Relaxed structures: P-4m2 AlInAs2(100) [zincblende (110)] on Cc Cu2SiS3(010)

3 cells of AlInAs2(100) on 2 of Cu2SiS3(010), with [01-1] along [101]; the film is strained by +2.0% and +0.1% in the plane and −0.6% along its normal. The learned potential PET-MAD placed the film on the substrate, for up to three pairs of terminations. DFT then relaxed up to 6 Å on each side of the interface, with the rest of the substrate held and the rest of the film rigid, and the same atoms of each slab alone.

The interface (18 Al, 36 As, 32 Cu, 18 In, 48 S and 16 Si atoms), relaxed in r2SCAN+rVV10:
168
Lattice="4.2906 5.9656 0 -8.2422 5.9656 0 0 0 60.48" pbc="T T F"
S 0.128 2.326 7.594
S -1.847 8.292 7.594
S -4.173 5.192 7.727
S 2.093 5.192 7.727
Si -4.512 3.282 8.441
Si 1.754 3.282 8.441
Cu -0.395 0.334 8.473
Cu -2.371 6.299 8.473
S -3.074 2.322 9.611
Cu -0.787 2.967 9.576
S -5.05 8.287 9.611
Cu -2.763 8.933 9.576
Cu -5.047 5.957 9.702
Cu 1.22 5.957 9.702
S -7.241 5.27 9.878
S -0.974 5.27 9.878
Cu -4.102 2.993 11.517
Cu -6.078 8.959 11.517
S 0.008 2.228 11.604
Si -8.145 6.096 11.568
Si -1.879 6.096 11.568
S -1.968 8.194 11.604
S -3.974 5.309 11.674
S 2.293 5.309 11.674
S -7.11 5.3 13.362
S -0.844 5.3 13.362
Cu -0.987 2.99 13.492
Si -5.024 6.106 13.461
Si 1.243 6.106 13.461
S -5.111 8.199 13.456
S 1.155 8.199 13.456
Cu -2.963 8.956 13.492
Cu -0.013 0.014 15.233
S -4.135 5.275 15.166
S 2.131 5.275 15.166
Cu -1.989 5.98 15.233
Cu -4.134 2.997 15.347
Cu 2.132 2.997 15.347
S -0.014 2.292 15.414
S -1.99 8.258 15.414
Si -0.903 3.124 17.12
S -0.99 5.216 17.125
Cu -5.108 5.973 17.088
Cu 1.159 5.973 17.088
Si -2.878 9.089 17.12
S -2.966 11.182 17.125
S -2.989 2.317 17.218
S -4.965 8.283 17.218
S 0.144 2.317 18.896
S -1.832 8.283 18.896
Cu 0.001 0.007 19.026
Si -4.036 3.124 18.994
Si 2.231 3.124 18.994
S -4.123 5.216 18.989
S 2.143 5.216 18.989
Cu -1.975 5.973 19.026
S -3.147 2.292 20.7
S -5.123 8.258 20.7
Cu -1.001 2.997 20.766
Cu -2.976 8.963 20.766
S -7.269 5.275 20.948
S -1.002 5.275 20.948
Cu -5.122 5.98 20.881
Cu 1.145 5.98 20.881
Cu -4.12 2.99 22.622
Cu 2.146 2.99 22.622
Si 0.085 0.141 22.653
S -0.002 2.234 22.658
Si -1.891 6.106 22.653
S -1.978 8.199 22.658
S -3.977 5.3 22.751
S 2.289 5.3 22.751
Cu -1.032 3.026 24.528
S -7.103 5.306 24.466
S -0.853 5.308 24.457
Si -5.017 6.102 24.513
Si 1.244 6.118 24.528
S -5.07 8.194 24.469
S 1.121 8.207 24.538
Cu -2.921 8.953 24.613
Cu 1.908 3.056 26.15
S -4.118 5.232 26.211
S 2.215 5.285 26.177
Cu -1.955 5.962 26.406
S -0.165 2.301 26.497
Cu -8.123 5.986 26.483
Cu 0.143 8.897 26.472
S -1.989 8.219 26.565
Cu -5.576 6.116 27.67
S -5.262 8.35 28.001
Cu 1.451 5.65 28.246
Si -3.168 8.871 28.202
S -0.784 5.24 28.273
S -2.997 2.748 28.43
Si -0.832 3.038 28.372
S -3.054 11.01 28.427
Al -5.596 7.069 29.994
Al 2.77 6.088 30.117
As 0.259 1.945 30.194
Al -1.115 6.404 30.278
As -3.127 7.786 30.279
As 0.909 7.799 30.502
As -5.613 5.474 32.058
In -3.581 3.815 32.191
In -3.221 9.613 32.235
In 0.658 3.522 32.272
As 2.812 5.032 32.331
As -1.338 5.175 32.352
As 0.77 8.009 34.211
As 0.625 1.929 34.321
Al -5.512 6.617 34.263
Al -1.303 6.64 34.326
Al 2.815 6.559 34.267
As -3.383 7.957 34.273
In -3.469 3.613 36.334
In 0.709 3.613 36.334
As -5.546 5.217 36.334
As -1.368 5.217 36.334
As 2.809 5.217 36.334
In -3.356 9.579 36.334
As 0.655 1.982 38.391
Al -5.511 6.594 38.391
Al -1.333 6.594 38.391
Al 2.844 6.594 38.391
As -3.409 7.948 38.391
As 0.768 7.948 38.391
In -3.469 3.613 40.448
In 0.709 3.613 40.448
As -5.546 5.217 40.448
As -1.368 5.217 40.448
As 2.809 5.217 40.448
In -3.356 9.579 40.448
As 0.655 1.982 42.505
Al -5.511 6.594 42.505
Al -1.333 6.594 42.505
Al 2.844 6.594 42.505
As -3.409 7.948 42.505
As 0.768 7.948 42.505
In -3.469 3.613 44.561
In 0.709 3.613 44.561
As -5.546 5.217 44.562
As -1.368 5.217 44.562
As 2.809 5.217 44.562
In -3.356 9.579 44.561
As 0.655 1.982 46.618
Al -5.511 6.594 46.618
Al -1.333 6.594 46.618
Al 2.844 6.594 46.618
As -3.409 7.948 46.618
As 0.768 7.948 46.618
In -3.468 3.626 48.65
In 0.71 3.626 48.65
As -5.545 5.248 48.687
As -1.367 5.247 48.687
As 2.811 5.248 48.687
In -3.355 9.592 48.65
As 0.649 1.981 50.737
As -3.416 7.947 50.737
As 0.762 7.947 50.737
Al -5.519 6.598 50.793
Al -1.341 6.598 50.793
Al 2.837 6.598 50.793
In -3.456 4.051 52.3
In 0.722 4.052 52.3
In -3.343 10.017 52.3
As -5.542 5.424 52.951
As -1.364 5.424 52.951
As 2.814 5.424 52.951

The strained slab of P-4m2 AlInAs2(100) [zincblende (110)] alone (18 Al, 36 As and 18 In atoms), relaxed in r2SCAN+rVV10:
72
Lattice="4.2906 5.9656 0 -8.2422 5.9656 0 0 0 38.4" pbc="T T F"
As 0.643 2.082 7.658
As -3.422 8.047 7.657
As 0.756 8.047 7.658
Al -5.517 6.972 8.41
Al -1.339 6.973 8.41
Al 2.839 6.973 8.41
In -3.477 3.554 9.869
In 0.7 3.554 9.868
In -3.364 9.519 9.869
As -5.554 5.159 10.041
As -1.376 5.159 10.04
As 2.802 5.159 10.041
As 0.649 1.982 12.017
As -3.416 7.948 12.017
As 0.762 7.947 12.017
Al -5.518 6.576 12.078
Al -1.34 6.576 12.078
Al 2.838 6.576 12.078
In -3.476 3.584 14.108
In 0.701 3.584 14.108
As -5.553 5.189 14.108
As -1.375 5.189 14.108
As 2.802 5.189 14.108
In -3.363 9.55 14.108
As 0.648 1.953 16.165
Al -5.518 6.566 16.165
Al -1.341 6.566 16.165
Al 2.837 6.566 16.165
As -3.417 7.919 16.165
As 0.761 7.919 16.165
In -3.476 3.584 18.222
In 0.701 3.584 18.222
As -5.553 5.189 18.222
As -1.375 5.189 18.222
As 2.802 5.189 18.222
In -3.363 9.55 18.222
As 0.648 1.953 20.279
Al -5.518 6.566 20.279
Al -1.341 6.566 20.279
Al 2.837 6.566 20.279
As -3.417 7.919 20.279
As 0.761 7.919 20.279
In -3.476 3.584 22.336
In 0.701 3.584 22.336
As -5.553 5.189 22.336
As -1.375 5.189 22.336
As 2.802 5.189 22.336
In -3.363 9.55 22.336
As 0.648 1.953 24.393
Al -5.518 6.566 24.393
Al -1.341 6.566 24.393
Al 2.837 6.566 24.393
As -3.417 7.919 24.393
As 0.761 7.919 24.393
In -3.475 3.598 26.424
In 0.702 3.598 26.424
In -3.362 9.563 26.424
As -5.552 5.219 26.461
As -1.374 5.219 26.461
As 2.803 5.219 26.461
As 0.642 1.953 28.512
As -3.423 7.918 28.512
As 0.755 7.918 28.512
Al -5.526 6.569 28.567
Al -1.348 6.569 28.567
Al 2.829 6.569 28.567
In -3.463 4.023 30.075
In 0.715 4.023 30.075
In -3.35 9.989 30.075
As -5.549 5.396 30.726
As -1.371 5.396 30.726
As 2.806 5.396 30.726

The interface (18 Al, 36 As, 32 Cu, 18 In, 48 S and 16 Si atoms), relaxed in r2SCAN+rVV10:
168
Lattice="4.2906 5.9656 0 -8.2422 5.9656 0 0 0 60.48" pbc="T T F"
S 0.128 2.326 7.48
S -1.847 8.292 7.48
S -4.173 5.192 7.613
S 2.093 5.192 7.613
Si -4.512 3.282 8.328
Si 1.754 3.282 8.328
Cu -0.395 0.334 8.359
Cu -2.371 6.299 8.359
S -3.074 2.322 9.497
Cu -0.787 2.967 9.462
S -5.05 8.287 9.497
Cu -2.763 8.933 9.462
Cu -5.047 5.957 9.588
Cu 1.22 5.957 9.588
S -7.241 5.27 9.764
S -0.974 5.27 9.764
Cu -4.102 2.993 11.403
Cu -6.078 8.959 11.403
S 0.008 2.228 11.49
Si -8.145 6.096 11.454
Si -1.879 6.096 11.454
S -1.968 8.194 11.49
S -3.974 5.309 11.56
S 2.293 5.309 11.56
S -7.11 5.3 13.249
S -0.844 5.3 13.249
Si -5.024 6.106 13.347
Si 1.243 6.106 13.347
S -5.111 8.199 13.342
S 1.155 8.199 13.342
Cu -0.987 2.99 13.378
Cu -2.963 8.956 13.378
Cu -0.013 0.014 15.119
S -4.135 5.275 15.052
S 2.131 5.275 15.052
Cu -1.989 5.98 15.119
Cu -4.134 2.997 15.233
Cu 2.132 2.997 15.233
S -0.014 2.292 15.3
S -1.99 8.258 15.3
Si -0.903 3.124 17.006
S -0.99 5.216 17.011
Cu -5.108 5.973 16.974
Cu 1.159 5.973 16.974
Si -2.878 9.089 17.006
S -2.966 11.182 17.011
S -2.989 2.317 17.104
S -4.965 8.283 17.104
S 0.144 2.317 18.782
S -1.832 8.283 18.782
Cu 0.001 0.007 18.912
Si -4.036 3.124 18.88
Si 2.231 3.124 18.88
S -4.123 5.216 18.875
S 2.143 5.216 18.875
Cu -1.975 5.973 18.912
S -3.147 2.292 20.586
S -5.123 8.258 20.586
Cu -1.001 2.997 20.652
Cu -2.976 8.963 20.652
S -7.269 5.275 20.834
S -1.002 5.275 20.834
Cu -5.122 5.98 20.767
Cu 1.145 5.98 20.767
Si 0.085 0.141 22.539
S -0.002 2.234 22.544
Cu -4.12 2.99 22.508
Cu 2.146 2.99 22.508
Si -1.891 6.106 22.539
S -1.978 8.199 22.544
S -3.977 5.3 22.637
S 2.289 5.3 22.637
S -7.105 5.291 24.344
S -0.847 5.321 24.335
S -5.056 8.184 24.335
Cu -0.995 3.029 24.447
Si -5.02 6.091 24.4
Si 1.243 6.153 24.382
S 1.134 8.242 24.434
Cu -2.902 8.919 24.543
Cu 1.9 3.071 25.973
S 2.179 5.304 26.032
S -4.139 5.212 26.103
Cu -8.145 5.992 26.319
Cu -2.002 5.958 26.255
Cu 0.152 8.859 26.412
S -0.156 2.297 26.45
S -1.992 8.208 26.53
Cu -5.561 6.225 27.511
Cu 1.193 6.279 27.779
S -5.274 8.434 27.84
S -0.842 5.23 28.105
Si -3.223 8.902 28.127
Si -0.783 3.058 28.338
S -3.023 11.044 28.25
S -2.972 2.564 28.381
In 2.71 5.646 29.723
In -5.719 6.918 30.129
As 0.109 1.997 30.304
In -1.173 6.427 30.349
As -3.247 7.97 30.324
As 1.002 7.851 30.607
As -5.687 5.028 32.075
Al -3.643 3.663 32.241
As 2.71 4.689 32.225
Al 0.562 3.428 32.276
As -1.459 4.828 32.339
Al -3.38 9.5 32.288
In 2.747 6.429 34.201
As 0.707 8.126 34.237
As 0.547 2.066 34.315
In -5.582 6.499 34.262
In -1.377 6.529 34.323
As -3.458 8.085 34.296
Al -3.567 3.504 36.327
Al 0.61 3.504 36.327
As -5.644 4.857 36.327
As -1.466 4.857 36.327
As 2.712 4.857 36.327
Al -3.454 9.47 36.327
As 0.575 2.127 38.383
In -5.59 6.488 38.383
In -1.412 6.488 38.383
In 2.765 6.488 38.383
As -3.489 8.092 38.383
As 0.688 8.092 38.383
Al -3.567 3.504 40.44
Al 0.61 3.504 40.44
As -5.644 4.857 40.44
As -1.466 4.857 40.44
As 2.712 4.857 40.44
Al -3.454 9.47 40.44
As 0.575 2.127 42.497
In -5.59 6.488 42.497
In -1.412 6.488 42.497
In 2.765 6.488 42.497
As -3.489 8.092 42.497
As 0.688 8.092 42.497
Al -3.567 3.504 44.554
Al 0.61 3.504 44.554
As -5.644 4.857 44.554
As -1.466 4.857 44.554
As 2.712 4.857 44.554
Al -3.454 9.47 44.554
As 0.575 2.127 46.611
In -5.59 6.488 46.611
In -1.412 6.488 46.611
In 2.765 6.488 46.611
As -3.489 8.092 46.611
As 0.688 8.092 46.611
Al -3.568 3.519 48.642
Al 0.61 3.519 48.642
Al -3.455 9.485 48.642
As -5.644 4.879 48.692
As -1.467 4.879 48.692
As 2.711 4.878 48.692
As 0.572 2.1 50.673
As -3.493 8.066 50.673
As 0.685 8.066 50.673
In -5.596 6.456 50.839
In -1.418 6.456 50.839
In 2.76 6.456 50.839
Al -3.566 3.894 52.316
Al 0.612 3.894 52.316
Al -3.453 9.86 52.316
As -5.648 4.978 53.046
As -1.47 4.978 53.046
As 2.707 4.978 53.046

The strained slab of P-4m2 AlInAs2(100) [zincblende (110)] alone (18 Al, 36 As and 18 In atoms), relaxed in r2SCAN+rVV10:
72
Lattice="4.2906 5.9656 0 -8.2422 5.9656 0 0 0 38.4" pbc="T T F"
As 0.561 2.326 7.675
As -3.503 8.291 7.675
As 0.674 8.291 7.675
In -5.596 6.916 8.315
In -1.418 6.916 8.314
In 2.76 6.916 8.314
Al -3.59 3.492 9.837
Al 0.588 3.492 9.837
Al -3.477 9.457 9.837
As -5.666 4.853 9.885
As -1.488 4.853 9.884
As 2.689 4.853 9.884
As 0.563 2.15 11.943
As -3.502 8.115 11.943
As 0.676 8.115 11.943
In -5.603 6.496 11.966
In -1.425 6.496 11.966
In 2.752 6.496 11.966
Al -3.586 3.503 14.009
Al 0.592 3.503 14.009
As -5.662 4.856 14.009
As -1.484 4.856 14.009
As 2.693 4.856 14.009
Al -3.473 9.468 14.009
As 0.557 2.126 16.066
In -5.608 6.487 16.066
In -1.431 6.487 16.066
In 2.747 6.487 16.066
As -3.507 8.091 16.066
As 0.67 8.091 16.066
Al -3.586 3.503 18.123
Al 0.592 3.503 18.123
As -5.662 4.856 18.123
As -1.484 4.856 18.123
As 2.693 4.856 18.123
Al -3.473 9.468 18.123
As 0.557 2.126 20.18
In -5.608 6.487 20.18
In -1.431 6.487 20.18
In 2.747 6.487 20.18
As -3.507 8.091 20.18
As 0.67 8.091 20.18
Al -3.586 3.503 22.236
Al 0.592 3.503 22.236
As -5.662 4.856 22.236
As -1.484 4.856 22.236
As 2.693 4.856 22.236
Al -3.473 9.468 22.236
As 0.557 2.126 24.293
In -5.608 6.487 24.293
In -1.431 6.487 24.293
In 2.747 6.487 24.293
As -3.507 8.091 24.293
As 0.67 8.091 24.293
Al -3.586 3.518 26.324
Al 0.592 3.518 26.324
Al -3.473 9.483 26.324
As -5.663 4.877 26.375
As -1.485 4.877 26.375
As 2.693 4.877 26.375
As 0.554 2.099 28.355
As -3.511 8.065 28.355
As 0.667 8.065 28.355
In -5.614 6.455 28.521
In -1.436 6.455 28.521
In 2.741 6.455 28.521
Al -3.584 3.893 29.999
Al 0.594 3.893 29.999
Al -3.471 9.858 29.999
As -5.666 4.976 30.728
As -1.489 4.976 30.728
As 2.689 4.976 30.728
